Relaxed crystal structures

PdSeO4 (C2/c), relaxed in HSE06:
{"group": "C2/c", "cell": {"a": 7.838, "b": 6.305, "c": 7.936, "beta": 97.63}, "sites": [["Pd", "4c", 0.25, 0.25, 0], ["Se", "4e", 0, 0.0625, 0.25], ["O", "8f", 0.021, 0.2124, 0.0837], ["O", "8f", 0.177, 0.0793, 0.7888]]}

BeWO4 (P-1), relaxed in HSE06:
{"group": "P-1", "cell": {"a": 4.73, "b": 5.817, "c": 4.902, "alpha": 90.47, "beta": 78.32, "gamma": 106.8}, "sites": [["W", "2i", 0.0251, 0.192, 0.2437], ["Be", "2i", 0.369, 0.7451, 0.1788], ["O", "2i", 0.197, 0.9165, 0.3825], ["O", "2i", 0.2655, 0.1493, 0.9033], ["O", "2i", 0.2634, 0.4679, 0.3142], ["O", "2i", 0.2367, 0.7093, 0.892]]}

TlPO4 (Cmcm), relaxed in HSE06:
{"group": "Cmcm", "cell": {"a": 5.429, "b": 8.17, "c": 7.162}, "sites": [["Tl", "4a", 0, 0, 0], ["P", "4c", 0, 0.3493, 0.25], ["O", "8f", 0, 0.2513, 0.0693], ["O", "8g", 0.2337, 0.4595, 0.25]]}

PbPtO4 (P21/m), relaxed in HSE06:
{"group": "P2_1/m", "cell": {"a": 4.889, "b": 3.214, "c": 10.019, "beta": 91.5}, "sites": [["Pt", "2e", 0.9181, 0.25, 0.1233], ["Pb", "2e", 0.4308, 0.75, 0.3536], ["O", "2e", 0.2112, 0.25, 0.987], ["O", "2e", 0.055, 0.75, 0.226], ["O", "2e", 0.6012, 0.25, 0.2431], ["O", "2e", 0.7248, 0.75, 0.5326]]}

PtTiO4 (Imma), relaxed in HSE06:
{"group": "Imma", "cell": {"a": 5.932, "b": 6.196, "c": 8.344}, "sites": [["Pt", "4a", 0, 0, 0], ["Ti", "4c", 0.25, 0.25, 0.25], ["O", "8i", 0.216, 0.25, 0.0153], ["O", "8h", 0, 0.043, 0.2406]]}

PtO2 (Fd-3m), relaxed in HSE06:
{"group": "Fd-3m", "origin": 2, "cell": {"a": 8.701}, "sites": [["Pt", "16d", 0.5, 0.5, 0.5], ["O", "32e", 0.2702, 0.2702, 0.2702]]}

AlWO4 (P-1), relaxed in HSE06:
{"group": "P-1", "cell": {"a": 4.511, "b": 5.377, "c": 4.841, "alpha": 91.48, "beta": 91.99, "gamma": 88.63}, "sites": [["W", "2i", 0.0097, 0.1437, 0.2209], ["Al", "2i", 0.4921, 0.6387, 0.2646], ["O", "2i", 0.2615, 0.1378, 0.9043], ["O", "2i", 0.2198, 0.8754, 0.4115], ["O", "2i", 0.2811, 0.3776, 0.408], ["O", "2i", 0.2674, 0.6278, 0.9153]]}
